Relaxed structures: Fm-3m CaS(100) on F-43m BeS(110)

6 cells of CaS(100) on 6 of BeS(110), with [011] along [1-1-1]; the film is strained by +4.8% and −1.2% in the plane and −0.5% along its normal. The learned potential PET-MAD placed the film on the substrate, for up to three pairs of terminations. DFT then relaxed up to 6 Å on each side of the interface, with the rest of the substrate held and the rest of the film rigid, and the same atoms of each slab alone.

The interface (66 Be, 42 Ca and 108 S atoms), relaxed in r2SCAN+rVV10:
216
Lattice="6.8798 4.8647 0 -6.8798 9.7294 0 0 0 50.4" pbc="T T F"
S -1.723 3.59 6.608
S 1.717 3.59 6.608
S -5.162 8.455 6.608
S -1.723 8.455 6.608
S 1.717 8.455 6.608
S -1.723 13.319 6.608
Be -0.002 4.526 7.099
Be 3.438 4.526 7.099
Be -3.442 9.39 7.099
Be -0.002 9.39 7.099
Be 3.438 9.39 7.099
Be -0.002 14.255 7.099
S 0.002 1.22 8.416
Be -1.718 2.434 8.358
Be 1.722 2.434 8.358
S -3.438 6.085 8.416
S 0.002 6.085 8.416
S 3.441 6.085 8.416
Be -5.158 7.299 8.358
Be -1.718 7.299 8.358
Be 1.722 7.299 8.358
S -3.438 10.949 8.416
S 0.002 10.949 8.416
Be -1.718 12.164 8.358
S -1.72 3.641 10.114
S 1.72 3.641 10.114
Be 0.001 4.861 10.144
Be 3.441 4.861 10.144
S -5.159 8.506 10.114
S -1.72 8.506 10.114
S 1.72 8.506 10.114
Be -3.439 9.726 10.144
Be 0.001 9.726 10.144
Be 3.441 9.726 10.144
S -1.72 13.371 10.114
Be 0.001 14.591 10.144
S 0 1.216 11.837
Be -1.72 2.432 11.837
Be 1.72 2.432 11.837
S -3.44 6.081 11.837
S 0 6.081 11.837
S 3.44 6.081 11.837
Be -5.16 7.297 11.837
Be -1.72 7.297 11.837
Be 1.72 7.297 11.837
S -3.44 10.946 11.837
S 0 10.946 11.837
Be -1.72 12.162 11.837
Be 0 0 13.557
S -1.72 3.648 13.557
S 1.72 3.649 13.557
S 5.16 3.649 13.557
Be -3.44 4.865 13.557
Be 0 4.865 13.557
Be 3.44 4.865 13.557
S -5.16 8.513 13.557
S -1.72 8.513 13.557
S 1.72 8.513 13.557
Be -3.44 9.729 13.557
Be 0 9.729 13.557
S 0 1.216 15.277
Be -1.72 2.432 15.277
Be 1.72 2.432 15.277
S -3.44 6.081 15.277
S 0 6.081 15.277
S 3.44 6.081 15.277
Be -5.16 7.297 15.277
Be -1.72 7.297 15.277
Be 1.72 7.297 15.277
S -3.44 10.946 15.277
S 0 10.946 15.277
Be -1.72 12.162 15.277
Be 0 0 16.997
S -1.72 3.648 16.997
S 1.72 3.649 16.997
S 5.16 3.648 16.997
Be -3.44 4.865 16.997
Be 0 4.865 16.997
Be 3.44 4.865 16.997
S -5.16 8.513 16.997
S -1.72 8.513 16.997
S 1.72 8.513 16.997
Be -3.44 9.729 16.997
Be 0 9.729 16.997
S 0 1.216 18.717
Be -1.72 2.432 18.717
Be 1.72 2.432 18.717
S -3.44 6.081 18.717
S 0 6.081 18.717
S 3.44 6.081 18.717
Be -5.16 7.297 18.717
Be -1.72 7.297 18.717
Be 1.72 7.297 18.717
S -3.44 10.946 18.717
S 0 10.946 18.717
Be -1.72 12.162 18.717
S -1.713 3.638 20.447
S 1.723 3.634 20.428
Be 3.449 4.845 20.394
Be -3.432 4.867 20.418
Be 0.002 4.854 20.408
S -5.155 8.512 20.439
S -1.727 8.51 20.443
S 1.72 8.52 20.409
Be -0.012 9.729 20.407
S -1.722 13.355 20.444
Be -0.001 14.582 20.42
Be -3.441 9.746 20.491
S -0.012 6.096 22.123
S 3.454 6.111 22.093
Be 1.714 7.286 22.116
S 0.005 10.962 22.125
S 0.016 1.206 22.176
Be -1.7 2.421 22.198
Be 1.774 2.421 22.18
S -3.434 6.094 22.159
Be -5.148 7.308 22.183
Be -1.725 7.347 22.224
Be -1.775 12.12 22.202
S -3.454 10.902 22.273
Be 3.446 4.608 23.426
Be 0.023 9.397 23.406
Be 0.021 4.597 23.487
Be 3.418 9.412 23.478
Be 0.002 14.206 23.464
S -1.709 3.64 23.949
S 1.751 3.641 23.877
S -5.17 8.399 23.946
S 1.719 8.39 23.855
S -1.685 8.531 23.944
S -1.762 13.34 23.919
Be -3.475 9.653 24.168
S -3.64 10.234 26.258
Ca 3.793 3.307 26.793
S 4.299 6.082 26.847
Ca -4.319 7.287 26.84
Ca 0.256 0.855 26.942
Ca 1.449 6.529 26.948
Ca -0.79 9.706 26.893
S 0.857 3.664 27.022
Ca -1.955 4.059 26.96
S -1.403 6.86 26.953
S 2.059 9.398 26.965
S -0.243 12.575 26.978
S 0.351 0.818 29.695
S 3.751 3.219 29.67
Ca 0.893 3.676 29.729
S -1.991 4.042 29.75
Ca 4.314 6.081 29.683
S 1.476 6.521 29.729
Ca -1.41 6.888 29.703
S -4.255 7.371 29.683
Ca 2.047 9.361 29.717
S -0.871 9.736 29.689
Ca -3.685 10.157 29.746
Ca -0.259 12.572 29.701
Ca 0.317 0.826 32.528
Ca 3.757 3.258 32.528
S 0.89 3.663 32.528
Ca -1.976 4.069 32.528
S 4.33 6.096 32.528
Ca 1.464 6.501 32.528
S -1.403 6.907 32.528
Ca -4.269 7.312 32.528
S 2.037 9.339 32.528
Ca -0.83 9.744 32.528
S -3.696 10.15 32.528
S -0.256 12.582 32.528
S 0.317 0.826 35.356
S 3.757 3.258 35.356
Ca 0.89 3.663 35.356
S -1.976 4.069 35.356
Ca 4.33 6.096 35.356
S 1.464 6.501 35.356
Ca -1.403 6.907 35.356
S -4.269 7.312 35.356
Ca 2.037 9.339 35.356
S -0.83 9.744 35.356
Ca -3.696 10.15 35.356
Ca -0.256 12.582 35.356
Ca 0.317 0.826 38.184
Ca 3.757 3.258 38.184
S 0.89 3.663 38.184
Ca -1.976 4.069 38.184
S 4.33 6.096 38.184
Ca 1.464 6.501 38.184
S -1.403 6.907 38.184
Ca -4.269 7.312 38.184
S 2.037 9.339 38.184
Ca -0.83 9.744 38.184
S -3.696 10.15 38.184
S -0.256 12.582 38.184
S 0.317 0.824 40.988
S 3.757 3.256 40.988
Ca 0.895 3.663 41.023
S -1.976 4.067 40.988
Ca 4.335 6.095 41.023
S 1.464 6.5 40.988
Ca -1.398 6.906 41.023
S -4.269 7.31 40.988
Ca 2.042 9.338 41.023
S -0.829 9.743 40.988
Ca -3.692 10.149 41.023
Ca -0.252 12.582 41.023
Ca 0.322 0.822 43.758
Ca 3.762 3.254 43.758
S 0.895 3.661 43.843
Ca -1.971 4.065 43.758
S 4.334 6.093 43.843
Ca 1.469 6.497 43.758
S -1.399 6.904 43.843
Ca -4.264 7.308 43.758
S 2.041 9.337 43.843
Ca -0.824 9.741 43.758
S -3.692 10.147 43.843
S -0.252 12.58 43.843

The strained slab of Fm-3m CaS(100) alone (42 Ca and 42 S atoms), relaxed in r2SCAN+rVV10:
84
Lattice="6.8798 4.8647 0 -6.8798 9.7294 0 0 0 30.24" pbc="T T F"
S 0.902 3.658 6.633
S 4.342 6.09 6.634
S -1.39 6.901 6.632
S 2.048 9.333 6.633
S -3.684 10.147 6.634
S -0.245 12.577 6.632
Ca 0.33 0.819 6.72
Ca 3.769 3.251 6.721
Ca -1.965 4.061 6.72
Ca 1.476 6.492 6.721
Ca -4.257 7.302 6.722
Ca -0.82 9.737 6.72
S 0.325 0.822 9.487
S 3.765 3.254 9.487
Ca 0.9 3.658 9.454
S -1.967 4.064 9.486
Ca 4.34 6.092 9.454
S 1.473 6.497 9.486
Ca -1.392 6.902 9.455
S -4.261 7.308 9.487
Ca 2.047 9.334 9.455
S -0.82 9.74 9.487
Ca -3.686 10.144 9.454
Ca -0.247 12.576 9.454
Ca 0.325 0.823 12.293
Ca 3.765 3.255 12.293
S 0.898 3.661 12.293
Ca -1.968 4.066 12.293
S 4.338 6.093 12.293
Ca 1.472 6.499 12.293
S -1.395 6.904 12.293
Ca -4.262 7.31 12.293
S 2.045 9.336 12.293
Ca -0.822 9.742 12.293
S -3.688 10.147 12.293
S -0.248 12.58 12.293
S 0.325 0.823 15.121
S 3.765 3.255 15.121
Ca 0.898 3.661 15.121
S -1.968 4.066 15.121
Ca 4.338 6.093 15.121
S 1.472 6.499 15.121
Ca -1.395 6.904 15.121
S -4.262 7.31 15.121
Ca 2.045 9.336 15.121
S -0.822 9.742 15.121
Ca -3.688 10.147 15.121
Ca -0.248 12.58 15.121
Ca 0.325 0.823 17.949
Ca 3.765 3.255 17.949
S 0.898 3.661 17.949
Ca -1.968 4.066 17.949
S 4.338 6.093 17.949
Ca 1.472 6.499 17.949
S -1.395 6.904 17.949
Ca -4.262 7.31 17.949
S 2.045 9.336 17.949
Ca -0.822 9.742 17.949
S -3.688 10.147 17.949
S -0.248 12.58 17.949
S 0.325 0.822 20.753
S 3.765 3.254 20.753
Ca 0.903 3.66 20.789
S -1.968 4.065 20.753
Ca 4.343 6.093 20.789
S 1.472 6.497 20.753
Ca -1.39 6.904 20.789
S -4.261 7.308 20.753
Ca 2.05 9.336 20.789
S -0.821 9.74 20.753
Ca -3.684 10.147 20.789
Ca -0.244 12.579 20.789
Ca 0.33 0.82 23.523
Ca 3.77 3.252 23.523
Ca -1.963 4.063 23.523
Ca 1.477 6.495 23.523
Ca -4.256 7.306 23.523
Ca -0.817 9.738 23.523
S 0.903 3.659 23.608
S 4.342 6.091 23.608
S -1.391 6.902 23.608
S 2.049 9.334 23.608
S -3.684 10.145 23.608
S -0.244 12.577 23.608
